Relaxed structures from a DFT study of C at the (11-23)[1-100] symmetric tilt grain boundary in hcp Ru

They can include metastable forms and reference structures, such as a clean host or a free molecule. Learned potentials proposed many of the starting structures, and made any amorphous part.

A periodic cell (CRu156), relaxed in r2SCAN with the first 21 atoms held:
157
Lattice="7.0255 -5.8839 0 7.0255 5.8839 0 0 0 26.038" pbc="T T T"
Ru 4.684 -3.165 0
Ru 9.367 -3.165 0
Ru 7.025 2.719 0
Ru 1.209 0.243 0.578
Ru 5.892 0.243 0.578
Ru 10.576 0.243 0.578
Ru 6.915 -2.147 1.208
Ru 4.573 3.737 1.208
Ru 9.257 3.737 1.208
Ru 6.079 -4.632 1.687
Ru 3.737 1.252 1.687
Ru 8.42 1.252 1.687
Ru 7.972 -4.632 24.351
Ru 5.631 1.252 24.351
Ru 10.314 1.252 24.351
Ru 7.135 -2.147 24.83
Ru 4.794 3.737 24.83
Ru 9.478 3.737 24.83
Ru 3.475 0.243 25.46
Ru 8.159 0.243 25.46
Ru 12.842 0.243 25.46
Ru 4.512 -1.283 2.024
Ru 9.195 -1.282 2.023
Ru 6.853 4.601 2.022
Ru 8.4 -3.747 2.552
Ru 6.058 2.138 2.552
Ru 10.742 2.139 2.551
Ru 2.161 -0.317 3.072
Ru 6.844 -0.317 3.071
Ru 11.528 -0.317 3.07
Ru 6.054 -2.767 3.585
Ru 10.739 -2.767 3.586
Ru 8.398 3.12 3.584
Ru 6.854 -5.251 4.069
Ru 4.511 0.631 4.072
Ru 9.195 0.63 4.069
Ru 3.72 -1.845 4.53
Ru 8.402 -1.849 4.526
Ru 6.06 4.035 4.526
Ru 2.154 1.572 5.02
Ru 6.836 1.574 5.016
Ru 11.52 1.575 5.017
Ru 1.381 -0.896 5.516
Ru 6.061 -0.895 5.518
Ru 10.741 -0.894 5.508
Ru 6.842 -3.363 6
Ru 4.5 2.516 6.003
Ru 9.187 2.512 6.004
Ru 3.708 0.04 6.493
Ru 8.392 0.041 6.48
Ru 13.081 0.043 6.489
Ru 4.502 -2.438 6.988
Ru 9.178 -2.439 6.988
Ru 6.838 3.446 6.976
Ru 1.367 0.973 7.465
Ru 6.051 0.964 7.462
Ru 10.746 0.982 7.47
Ru 11.517 -1.477 7.934
Ru 2.137 -1.497 7.968
Ru 6.839 -1.501 7.968
Ru 8.388 1.915 8.449
Ru 6.06 -3.964 8.461
Ru 3.711 1.929 8.462
Ru 4.502 -0.556 8.938
Ru 9.179 -0.545 8.898
Ru 6.834 5.322 8.911
Ru 3.699 -3.033 9.403
Ru 8.403 -3.005 9.43
Ru 6.023 2.848 9.402
Ru 2.201 0.378 9.87
Ru 6.782 0.416 9.904
Ru 11.532 0.395 9.93
Ru 6.022 -2.076 10.444
Ru 10.736 -2.017 10.384
Ru 8.387 3.768 10.416
Ru 6.785 -4.533 10.917
Ru 9.202 1.349 10.937
Ru 4.477 1.379 10.968
Ru 8.329 -1.079 11.288
Ru 6.024 4.644 11.3
Ru 3.725 -1.216 11.363
C 1.618 1.042 11.637
Ru 4.555 -3.672 11.821
Ru 6.925 2.193 11.803
Ru 9.391 -3.19 12.089
Ru 10.566 -0.2 12.434
Ru 1.051 -0.522 12.504
Ru 5.876 -0.172 12.467
Ru 6.915 -2.668 12.945
Ru 9.333 3.071 13.002
Ru 4.756 3.098 13.073
Ru 3.451 -0.389 13.69
Ru 12.784 -0.369 13.7
Ru 8.145 -0.319 13.673
Ru 4.829 -3.829 14.239
Ru 2.516 2.04 14.342
Ru 7.158 2.067 14.251
Ru 5.657 -1.298 14.725
Ru 10.347 -1.304 14.71
Ru 8.029 4.559 14.8
Ru 7.217 -4.683 15.065
Ru 4.87 1.194 15.084
Ru 9.555 1.213 15.08
Ru 3.327 -2.206 15.596
Ru 7.998 -2.194 15.591
Ru 5.659 3.677 15.604
Ru 7.212 0.259 16.14
Ru 11.891 0.258 16.139
Ru 2.547 0.245 16.181
Ru 5.672 -3.165 16.622
Ru 3.328 2.731 16.647
Ru 8 2.713 16.646
Ru 4.865 -0.666 17.127
Ru 9.55 -0.663 17.108
Ru 7.201 5.225 17.132
Ru 7.996 -4.064 17.583
Ru 5.656 1.817 17.589
Ru 10.339 1.814 17.585
Ru 2.535 -1.601 18.083
Ru 7.219 -1.601 18.07
Ru 11.905 -1.589 18.087
Ru 3.314 0.877 18.586
Ru 7.996 0.871 18.576
Ru 12.676 0.884 18.576
Ru 4.868 -2.528 19.054
Ru 9.55 -2.527 19.055
Ru 7.207 3.355 19.061
Ru 0.973 -0.042 19.55
Ru 5.659 -0.044 19.548
Ru 10.339 -0.041 19.547
Ru 7.207 -3.442 20.035
Ru 4.865 2.444 20.039
Ru 9.548 2.441 20.038
Ru 3.308 -0.963 20.528
Ru 7.989 -0.96 20.525
Ru 12.675 -0.958 20.528
Ru 2.529 1.513 21.021
Ru 7.212 1.512 21.02
Ru 11.895 1.512 21.02
Ru 5.651 -1.903 21.508
Ru 10.334 -1.901 21.51
Ru 7.993 3.983 21.51
Ru 7.198 -5.301 21.972
Ru 4.856 0.583 21.972
Ru 9.538 0.581 21.972
Ru 7.996 -2.803 22.453
Ru 5.654 3.082 22.454
Ru 10.337 3.078 22.453
Ru 2.522 -0.347 22.966
Ru 7.205 -0.348 22.966
Ru 11.889 -0.346 22.966
Ru 5.656 -3.77 23.487
Ru 3.313 2.114 23.488
Ru 7.997 2.113 23.488
Ru 4.853 -1.301 24.013
Ru 9.537 -1.301 24.014
Ru 7.195 4.583 24.015

A periodic cell (CRu156), relaxed in r2SCAN with the first 21 atoms held:
157
Lattice="7.0255 -5.8839 0 7.0255 5.8839 0 0 0 26.038" pbc="T T T"
Ru 4.684 -3.165 0
Ru 9.367 -3.165 0
Ru 7.025 2.719 0
Ru 1.209 0.243 0.578
Ru 5.892 0.243 0.578
Ru 10.576 0.243 0.578
Ru 6.915 -2.147 1.208
Ru 4.573 3.737 1.208
Ru 9.257 3.737 1.208
Ru 6.079 -4.632 1.687
Ru 3.737 1.252 1.687
Ru 8.42 1.252 1.687
Ru 7.972 -4.632 24.351
Ru 5.631 1.252 24.351
Ru 10.314 1.252 24.351
Ru 7.135 -2.147 24.83
Ru 4.794 3.737 24.83
Ru 9.478 3.737 24.83
Ru 3.475 0.243 25.46
Ru 8.159 0.243 25.46
Ru 12.842 0.243 25.46
Ru 4.515 -1.293 2.029
Ru 9.198 -1.291 2.028
Ru 6.856 4.592 2.029
Ru 8.399 -3.757 2.554
Ru 6.057 2.126 2.555
Ru 10.74 2.126 2.555
Ru 2.163 -0.332 3.075
Ru 6.847 -0.33 3.075
Ru 11.531 -0.331 3.075
Ru 6.057 -2.785 3.588
Ru 3.716 3.099 3.588
Ru 8.399 3.098 3.591
Ru 6.856 -5.276 4.072
Ru 4.514 0.607 4.073
Ru 9.198 0.607 4.074
Ru 3.72 -1.871 4.53
Ru 8.403 -1.873 4.529
Ru 6.064 4.009 4.533
Ru 2.157 1.543 5.022
Ru 6.84 1.541 5.026
Ru 11.524 1.541 5.028
Ru 1.382 -0.93 5.521
Ru 6.063 -0.929 5.522
Ru 10.751 -0.929 5.521
Ru 6.848 -3.403 6.006
Ru 4.506 2.479 6.006
Ru 9.192 2.476 6.011
Ru 3.715 -0.003 6.5
Ru 8.396 -0.002 6.501
Ru 13.082 -0.003 6.499
Ru 4.502 -2.488 6.99
Ru 9.187 -2.474 6.977
Ru 6.847 3.404 6.989
Ru 1.379 0.929 7.471
Ru 6.059 0.93 7.475
Ru 10.745 0.925 7.473
Ru 2.152 -1.541 7.978
Ru 6.828 -1.542 7.972
Ru 11.522 -1.546 7.971
Ru 6.056 -4.02 8.463
Ru 3.711 1.871 8.453
Ru 8.399 1.87 8.463
Ru 4.505 -0.604 8.93
Ru 9.189 -0.607 8.929
Ru 6.854 5.282 8.924
Ru 3.711 -3.097 9.422
Ru 8.384 -3.096 9.385
Ru 6.06 2.795 9.411
Ru 2.151 0.321 9.917
Ru 6.839 0.331 9.917
Ru 11.522 0.32 9.919
Ru 6.045 -2.143 10.45
Ru 10.722 -2.112 10.427
Ru 8.397 3.756 10.458
Ru 4.539 1.272 10.918
Ru 6.848 -4.614 10.955
Ru 9.199 1.282 10.967
Ru 3.719 -1.264 11.317
Ru 8.366 -1.228 11.33
Ru 6.045 4.622 11.342
Ru 4.57 -3.761 11.806
Ru 9.164 -3.701 11.769
Ru 6.936 2.131 11.81
Ru 1.207 -0.293 12.383
Ru 5.926 -0.325 12.384
Ru 10.597 -0.271 12.417
C 3.82 1.392 12.808
Ru 7.027 -2.775 13.019
Ru 4.718 3.15 13.071
Ru 9.404 3.098 13.062
Ru 8.158 -0.274 13.628
Ru 12.878 -0.185 13.601
Ru 3.424 -0.369 13.704
Ru 4.802 -3.734 14.241
Ru 7.156 2.152 14.227
Ru 9.471 -3.779 14.256
Ru 5.655 -1.259 14.715
Ru 10.327 -1.241 14.721
Ru 8.014 4.644 14.698
Ru 7.204 -4.582 15.114
Ru 4.862 1.284 15.093
Ru 9.536 1.271 15.073
Ru 3.317 -2.172 15.636
Ru 8.007 -2.123 15.591
Ru 5.665 3.758 15.585
Ru 2.522 0.318 16.149
Ru 7.205 0.328 16.111
Ru 11.894 0.326 16.105
Ru 5.656 -3.094 16.637
Ru 10.335 -3.094 16.628
Ru 7.998 2.784 16.624
Ru 4.857 -0.616 17.115
Ru 9.538 -0.614 17.112
Ru 7.2 5.273 17.104
Ru 7.99 -4.013 17.587
Ru 5.644 1.869 17.564
Ru 10.331 1.862 17.583
Ru 2.523 -1.549 18.083
Ru 7.212 -1.541 18.068
Ru 11.895 -1.548 18.064
Ru 3.302 0.921 18.57
Ru 7.982 0.925 18.557
Ru 12.668 0.919 18.559
Ru 7.199 3.4 19.048
Ru 4.859 -2.488 19.055
Ru 9.546 -2.483 19.053
Ru 0.964 -0.002 19.541
Ru 5.65 -0.003 19.54
Ru 10.334 -0.005 19.542
Ru 7.199 -3.409 20.03
Ru 4.86 2.475 20.027
Ru 9.54 2.472 20.033
Ru 3.3 -0.929 20.521
Ru 7.984 -0.93 20.518
Ru 12.666 -0.93 20.517
Ru 2.525 1.541 21.016
Ru 7.209 1.542 21.013
Ru 11.892 1.542 21.015
Ru 5.646 -1.875 21.507
Ru 10.329 -1.876 21.507
Ru 7.987 4.009 21.506
Ru 7.193 -5.279 21.966
Ru 4.852 0.606 21.965
Ru 9.535 0.605 21.967
Ru 5.65 3.097 22.448
Ru 10.335 3.096 22.45
Ru 7.993 -2.786 22.45
Ru 2.52 -0.334 22.962
Ru 7.204 -0.333 22.963
Ru 11.888 -0.333 22.963
Ru 5.652 -3.758 23.484
Ru 3.31 2.126 23.484
Ru 7.994 2.125 23.483
Ru 4.852 -1.293 24.013
Ru 9.537 -1.292 24.014
Ru 7.194 4.591 24.013

A periodic cell (CRu156), relaxed in r2SCAN with the first 21 atoms held:
157
Lattice="7.0255 -5.8839 0 7.0255 5.8839 0 0 0 26.038" pbc="T T T"
Ru 4.684 -3.165 0
Ru 9.367 -3.165 0
Ru 7.025 2.719 0
Ru 1.209 0.243 0.578
Ru 5.892 0.243 0.578
Ru 10.576 0.243 0.578
Ru 6.915 -2.147 1.208
Ru 4.573 3.737 1.208
Ru 9.257 3.737 1.208
Ru 6.079 -4.632 1.687
Ru 3.737 1.252 1.687
Ru 8.42 1.252 1.687
Ru 7.972 -4.632 24.351
Ru 5.631 1.252 24.351
Ru 10.314 1.252 24.351
Ru 7.135 -2.147 24.83
Ru 4.794 3.737 24.83
Ru 9.478 3.737 24.83
Ru 3.475 0.243 25.46
Ru 8.159 0.243 25.46
Ru 12.842 0.243 25.46
Ru 4.514 -1.291 2.028
Ru 9.198 -1.29 2.027
Ru 6.857 4.593 2.028
Ru 8.399 -3.757 2.554
Ru 6.058 2.126 2.554
Ru 10.741 2.126 2.555
Ru 2.163 -0.332 3.076
Ru 6.847 -0.332 3.075
Ru 11.531 -0.332 3.075
Ru 6.058 -2.785 3.59
Ru 3.716 3.099 3.588
Ru 8.399 3.097 3.588
Ru 6.855 -5.276 4.073
Ru 4.514 0.607 4.073
Ru 9.198 0.607 4.071
Ru 3.722 -1.874 4.533
Ru 8.405 -1.875 4.532
Ru 6.062 4.01 4.532
Ru 2.157 1.544 5.023
Ru 6.841 1.544 5.024
Ru 11.524 1.545 5.025
Ru 1.382 -0.926 5.517
Ru 6.066 -0.927 5.522
Ru 10.749 -0.927 5.52
Ru 6.845 -3.405 6.011
Ru 4.507 2.479 6.009
Ru 9.191 2.476 6.006
Ru 3.716 0.001 6.497
Ru 8.397 -0.001 6.496
Ru 13.081 0 6.499
Ru 4.506 -2.48 6.99
Ru 9.185 -2.478 6.985
Ru 6.846 3.4 6.983
Ru 1.377 0.924 7.468
Ru 6.062 0.923 7.479
Ru 10.747 0.929 7.481
Ru 2.155 -1.545 7.957
Ru 6.834 -1.544 7.974
Ru 11.517 -1.536 7.971
Ru 6.06 -4.011 8.474
Ru 3.713 1.875 8.451
Ru 8.398 1.865 8.457
Ru 4.503 -0.607 8.935
Ru 9.19 -0.61 8.927
Ru 6.847 5.271 8.925
Ru 3.705 -3.097 9.415
Ru 8.394 -3.09 9.41
Ru 6.047 2.795 9.401
Ru 2.154 0.322 9.889
Ru 6.836 0.33 9.935
Ru 11.523 0.332 9.928
Ru 10.72 -2.119 10.449
Ru 8.388 3.716 10.404
Ru 6.039 -2.121 10.455
Ru 6.84 -4.594 10.943
Ru 4.499 1.308 10.922
Ru 9.192 1.276 10.965
Ru 3.687 -1.234 11.341
Ru 8.399 -1.237 11.319
Ru 6.045 4.632 11.326
Ru 9.258 -3.774 11.784
Ru 4.549 -3.724 11.811
Ru 6.902 2.158 11.798
Ru 1.252 -0.362 12.337
Ru 10.574 -0.268 12.41
Ru 5.85 -0.176 12.439
Ru 6.979 -2.734 12.963
Ru 4.677 3.107 13.019
Ru 9.325 3.099 12.976
C 7.886 -4.484 13.233
Ru 8.131 -0.278 13.626
Ru 3.47 -0.302 13.66
Ru 12.798 -0.329 13.662
Ru 4.766 -3.755 14.23
Ru 7.135 2.12 14.234
Ru 9.568 -3.703 14.27
Ru 5.658 -1.263 14.697
Ru 10.363 -1.228 14.709
Ru 7.984 4.619 14.72
Ru 7.164 -4.614 15.122
Ru 4.855 1.267 15.085
Ru 9.528 1.279 15.071
Ru 3.305 -2.13 15.583
Ru 8.008 -2.112 15.612
Ru 5.658 3.74 15.59
Ru 2.527 0.32 16.123
Ru 7.207 0.32 16.123
Ru 11.89 0.331 16.124
Ru 5.645 -3.089 16.627
Ru 7.993 2.787 16.617
Ru 10.345 -3.095 16.653
Ru 4.851 -0.601 17.116
Ru 9.54 -0.607 17.11
Ru 7.199 5.279 17.109
Ru 7.994 -4.013 17.587
Ru 5.648 1.863 17.577
Ru 10.329 1.87 17.576
Ru 2.527 -1.543 18.061
Ru 7.208 -1.548 18.069
Ru 11.901 -1.544 18.068
Ru 3.3 0.928 18.567
Ru 7.986 0.924 18.566
Ru 12.671 0.929 18.564
Ru 7.204 3.394 19.049
Ru 4.859 -2.482 19.05
Ru 9.544 -2.475 19.062
Ru 0.966 -0.003 19.539
Ru 5.65 -0.004 19.54
Ru 10.335 -0.003 19.538
Ru 7.2 -3.406 20.033
Ru 4.858 2.48 20.033
Ru 9.54 2.474 20.028
Ru 3.3 -0.931 20.518
Ru 7.982 -0.93 20.518
Ru 12.67 -0.93 20.517
Ru 2.526 1.543 21.017
Ru 7.208 1.541 21.011
Ru 11.893 1.541 21.013
Ru 5.645 -1.874 21.506
Ru 10.33 -1.872 21.51
Ru 7.988 4.013 21.509
Ru 7.194 -5.277 21.965
Ru 4.853 0.607 21.966
Ru 9.535 0.607 21.965
Ru 10.335 3.098 22.448
Ru 7.993 -2.785 22.45
Ru 5.652 3.1 22.451
Ru 2.521 -0.332 22.963
Ru 7.204 -0.331 22.964
Ru 11.888 -0.331 22.964
Ru 5.652 -3.758 23.484
Ru 3.311 2.126 23.485
Ru 7.994 2.126 23.483
Ru 4.853 -1.292 24.012
Ru 9.537 -1.292 24.013
Ru 7.195 4.59 24.013

A periodic cell (CRu156), relaxed in r2SCAN with the first 21 atoms held:
157
Lattice="7.0255 -5.8839 0 7.0255 5.8839 0 0 0 26.038" pbc="T T T"
Ru 4.684 -3.165 0
Ru 9.367 -3.165 0
Ru 7.025 2.719 0
Ru 1.209 0.243 0.578
Ru 5.892 0.243 0.578
Ru 10.576 0.243 0.578
Ru 6.915 -2.147 1.208
Ru 4.573 3.737 1.208
Ru 9.257 3.737 1.208
Ru 6.079 -4.632 1.687
Ru 3.737 1.252 1.687
Ru 8.42 1.252 1.687
Ru 7.972 -4.632 24.351
Ru 5.631 1.252 24.351
Ru 10.314 1.252 24.351
Ru 7.135 -2.147 24.83
Ru 4.794 3.737 24.83
Ru 9.478 3.737 24.83
Ru 3.475 0.243 25.46
Ru 8.159 0.243 25.46
Ru 12.842 0.243 25.46
Ru 4.517 -1.292 2.03
Ru 9.2 -1.29 2.029
Ru 6.858 4.593 2.03
Ru 8.401 -3.758 2.554
Ru 6.06 2.127 2.555
Ru 10.743 2.127 2.553
Ru 2.168 -0.333 3.077
Ru 6.852 -0.331 3.075
Ru 11.535 -0.332 3.075
Ru 6.063 -2.784 3.59
Ru 3.72 3.099 3.589
Ru 8.404 3.1 3.59
Ru 6.861 -5.275 4.073
Ru 4.519 0.608 4.073
Ru 9.203 0.61 4.072
Ru 3.727 -1.873 4.534
Ru 8.41 -1.873 4.533
Ru 6.069 4.011 4.534
Ru 2.164 1.545 5.022
Ru 6.846 1.545 5.026
Ru 11.531 1.545 5.024
Ru 1.39 -0.928 5.521
Ru 6.072 -0.926 5.521
Ru 10.756 -0.926 5.518
Ru 6.856 -3.401 6.01
Ru 4.516 2.48 6.006
Ru 9.197 2.48 6.011
Ru 3.723 -0.001 6.499
Ru 8.407 0.002 6.496
Ru 13.091 0.003 6.499
Ru 4.514 -2.479 6.99
Ru 9.195 -2.478 6.984
Ru 6.857 3.406 6.989
Ru 1.387 0.925 7.472
Ru 6.072 0.93 7.481
Ru 10.757 0.932 7.472
Ru 2.164 -1.544 7.973
Ru 6.844 -1.534 7.972
Ru 11.531 -1.539 7.964
Ru 6.074 -4.006 8.462
Ru 3.723 1.866 8.453
Ru 8.413 1.872 8.472
Ru 4.519 -0.608 8.932
Ru 9.198 -0.607 8.918
Ru 6.864 5.277 8.937
Ru 3.719 -3.092 9.418
Ru 8.405 -3.091 9.4
Ru 6.061 2.797 9.411
Ru 2.164 0.325 9.921
Ru 6.844 0.35 9.925
Ru 11.549 0.34 9.904
Ru 10.764 -2.134 10.399
Ru 6.058 -2.117 10.459
Ru 8.408 3.754 10.452
Ru 6.859 -4.589 10.961
Ru 4.521 1.286 10.95
Ru 9.211 1.291 10.97
Ru 8.412 -1.268 11.292
Ru 3.717 -1.24 11.332
Ru 6.052 4.654 11.335
Ru 4.579 -3.714 11.806
Ru 9.263 -3.731 11.796
Ru 6.917 2.155 11.799
Ru 10.69 -0.318 12.313
Ru 1.217 -0.249 12.412
Ru 5.889 -0.25 12.406
Ru 6.975 -2.784 13.019
C 9.376 -1.85 13.014
Ru 4.707 3.101 13.004
Ru 9.364 3.133 13.018
Ru 3.46 -0.267 13.634
Ru 12.838 -0.267 13.645
Ru 8.04 -0.34 13.733
Ru 4.784 -3.748 14.241
Ru 7.129 2.151 14.229
Ru 9.469 -3.753 14.251
Ru 10.319 -1.28 14.748
Ru 5.652 -1.241 14.706
Ru 7.986 4.632 14.708
Ru 7.182 -4.611 15.085
Ru 4.844 1.281 15.073
Ru 9.515 1.277 15.067
Ru 3.296 -2.14 15.589
Ru 7.965 -2.145 15.642
Ru 5.648 3.756 15.577
Ru 2.515 0.315 16.122
Ru 7.18 0.328 16.137
Ru 11.886 0.338 16.119
Ru 5.641 -3.098 16.625
Ru 10.325 -3.102 16.639
Ru 7.984 2.781 16.62
Ru 4.841 -0.615 17.103
Ru 9.531 -0.616 17.122
Ru 7.185 5.267 17.106
Ru 7.98 -4.027 17.585
Ru 5.63 1.868 17.576
Ru 10.317 1.862 17.567
Ru 2.515 -1.555 18.068
Ru 7.198 -1.549 18.076
Ru 11.886 -1.545 18.067
Ru 3.292 0.916 18.568
Ru 7.974 0.924 18.567
Ru 12.659 0.921 18.558
Ru 4.848 -2.487 19.049
Ru 7.192 3.395 19.048
Ru 9.536 -2.487 19.054
Ru 0.957 -0.008 19.54
Ru 5.64 -0.003 19.539
Ru 10.325 -0.006 19.542
Ru 7.191 -3.411 20.032
Ru 4.85 2.475 20.03
Ru 9.534 2.473 20.028
Ru 3.292 -0.934 20.518
Ru 7.977 -0.932 20.52
Ru 12.661 -0.932 20.517
Ru 2.518 1.54 21.016
Ru 7.202 1.539 21.015
Ru 11.887 1.54 21.012
Ru 5.64 -1.876 21.505
Ru 10.324 -1.876 21.506
Ru 7.982 4.008 21.506
Ru 7.189 -5.281 21.966
Ru 4.847 0.605 21.965
Ru 9.531 0.606 21.967
Ru 7.988 -2.788 22.449
Ru 5.646 3.097 22.449
Ru 10.33 3.097 22.448
Ru 2.517 -0.335 22.962
Ru 7.2 -0.334 22.963
Ru 11.884 -0.333 22.963
Ru 5.65 -3.759 23.484
Ru 3.308 2.124 23.484
Ru 7.992 2.125 23.485
Ru 4.851 -1.293 24.011
Ru 9.534 -1.293 24.012
Ru 7.192 4.59 24.011

A periodic cell (Ru156), relaxed in r2SCAN with the first 21 atoms held:
156
Lattice="7.0255 -5.8839 0 7.0255 5.8839 0 0 0 26.038" pbc="T T T"
Ru 4.684 -3.165 0
Ru 9.367 -3.165 0
Ru 7.025 2.719 0
Ru 1.209 0.243 0.578
Ru 5.892 0.243 0.578
Ru 10.576 0.243 0.578
Ru 6.915 -2.147 1.208
Ru 4.573 3.737 1.208
Ru 9.257 3.737 1.208
Ru 6.079 -4.632 1.687
Ru 3.737 1.252 1.687
Ru 8.42 1.252 1.687
Ru 7.972 -4.632 24.351
Ru 5.631 1.252 24.351
Ru 10.314 1.252 24.351
Ru 7.135 -2.147 24.83
Ru 4.794 3.737 24.83
Ru 9.478 3.737 24.83
Ru 3.475 0.243 25.46
Ru 8.159 0.243 25.46
Ru 12.842 0.243 25.46
Ru 4.517 -1.292 2.035
Ru 9.201 -1.292 2.035
Ru 6.859 4.592 2.034
Ru 8.4 -3.758 2.559
Ru 6.058 2.126 2.559
Ru 10.742 2.126 2.559
Ru 2.166 -0.333 3.081
Ru 6.85 -0.333 3.081
Ru 11.533 -0.333 3.081
Ru 6.06 -2.788 3.596
Ru 3.718 3.096 3.596
Ru 8.402 3.096 3.596
Ru 6.858 -5.278 4.079
Ru 4.517 0.606 4.079
Ru 9.2 0.606 4.079
Ru 3.724 -1.877 4.542
Ru 8.407 -1.877 4.542
Ru 6.066 4.007 4.542
Ru 2.161 1.54 5.034
Ru 6.845 1.54 5.034
Ru 11.528 1.54 5.034
Ru 1.385 -0.929 5.529
Ru 6.069 -0.929 5.529
Ru 10.753 -0.929 5.529
Ru 6.852 -3.408 6.019
Ru 4.51 2.476 6.02
Ru 9.194 2.476 6.02
Ru 3.719 -0.004 6.509
Ru 8.403 -0.004 6.509
Ru 13.087 -0.004 6.509
Ru 4.51 -2.483 7
Ru 9.193 -2.483 7
Ru 6.852 3.401 7
Ru 1.383 0.922 7.489
Ru 6.067 0.922 7.489
Ru 10.751 0.922 7.489
Ru 2.158 -1.547 7.986
Ru 6.841 -1.547 7.986
Ru 11.525 -1.547 7.986
Ru 6.062 -4.016 8.478
Ru 3.72 1.868 8.478
Ru 8.404 1.868 8.478
Ru 4.514 -0.614 8.941
Ru 9.197 -0.614 8.941
Ru 6.856 5.27 8.941
Ru 3.715 -3.103 9.424
Ru 8.399 -3.103 9.424
Ru 6.057 2.781 9.424
Ru 2.162 0.326 9.937
Ru 6.845 0.326 9.936
Ru 11.529 0.326 9.936
Ru 6.053 -2.133 10.461
Ru 10.736 -2.133 10.462
Ru 8.395 3.751 10.461
Ru 6.853 -4.598 10.988
Ru 4.512 1.286 10.988
Ru 9.195 1.285 10.987
Ru 3.727 -1.256 11.334
Ru 8.411 -1.256 11.334
Ru 6.069 4.628 11.334
Ru 4.569 -3.742 11.812
Ru 9.253 -3.742 11.812
Ru 6.911 2.142 11.812
Ru 1.208 -0.253 12.434
Ru 5.892 -0.253 12.434
Ru 10.576 -0.253 12.434
Ru 7.021 -2.732 13.019
Ru 4.681 3.151 13.02
Ru 9.364 3.152 13.019
Ru 3.471 -0.254 13.604
Ru 8.154 -0.254 13.605
Ru 12.838 -0.254 13.604
Ru 4.792 -3.742 14.227
Ru 9.476 -3.741 14.227
Ru 7.133 2.142 14.227
Ru 5.633 -1.255 14.704
Ru 10.317 -1.255 14.704
Ru 7.975 4.629 14.705
Ru 7.19 -4.597 15.051
Ru 4.848 1.287 15.052
Ru 9.532 1.287 15.052
Ru 3.309 -2.13 15.578
Ru 7.993 -2.131 15.578
Ru 5.651 3.753 15.579
Ru 2.516 0.329 16.102
Ru 7.2 0.329 16.102
Ru 11.883 0.329 16.102
Ru 5.647 -3.1 16.614
Ru 10.33 -3.1 16.614
Ru 7.988 2.784 16.614
Ru 4.848 -0.611 17.098
Ru 9.532 -0.611 17.098
Ru 7.19 5.273 17.098
Ru 7.984 -4.013 17.561
Ru 5.642 1.871 17.561
Ru 10.325 1.871 17.56
Ru 2.52 -1.545 18.053
Ru 7.204 -1.545 18.053
Ru 11.888 -1.545 18.053
Ru 3.295 0.924 18.549
Ru 7.979 0.924 18.549
Ru 12.663 0.924 18.549
Ru 4.854 -2.482 19.039
Ru 9.538 -2.482 19.039
Ru 7.196 3.402 19.039
Ru 0.961 -0.001 19.529
Ru 5.645 -0.001 19.529
Ru 10.328 -0.001 19.529
Ru 7.196 -3.407 20.019
Ru 4.854 2.477 20.019
Ru 9.537 2.477 20.019
Ru 3.296 -0.928 20.509
Ru 7.98 -0.928 20.509
Ru 12.663 -0.928 20.509
Ru 2.521 1.542 21.005
Ru 7.205 1.542 21.005
Ru 11.889 1.542 21.005
Ru 5.643 -1.874 21.497
Ru 10.326 -1.874 21.497
Ru 7.985 4.01 21.497
Ru 7.191 -5.276 21.959
Ru 4.85 0.608 21.959
Ru 9.533 0.608 21.959
Ru 7.99 -2.786 22.442
Ru 5.648 3.098 22.442
Ru 10.332 3.098 22.442
Ru 2.518 -0.332 22.957
Ru 7.202 -0.332 22.957
Ru 11.886 -0.332 22.957
Ru 5.651 -3.757 23.479
Ru 3.309 2.127 23.479
Ru 7.993 2.127 23.479
Ru 4.851 -1.293 24.007
Ru 9.534 -1.293 24.007
Ru 7.192 4.591 24.007
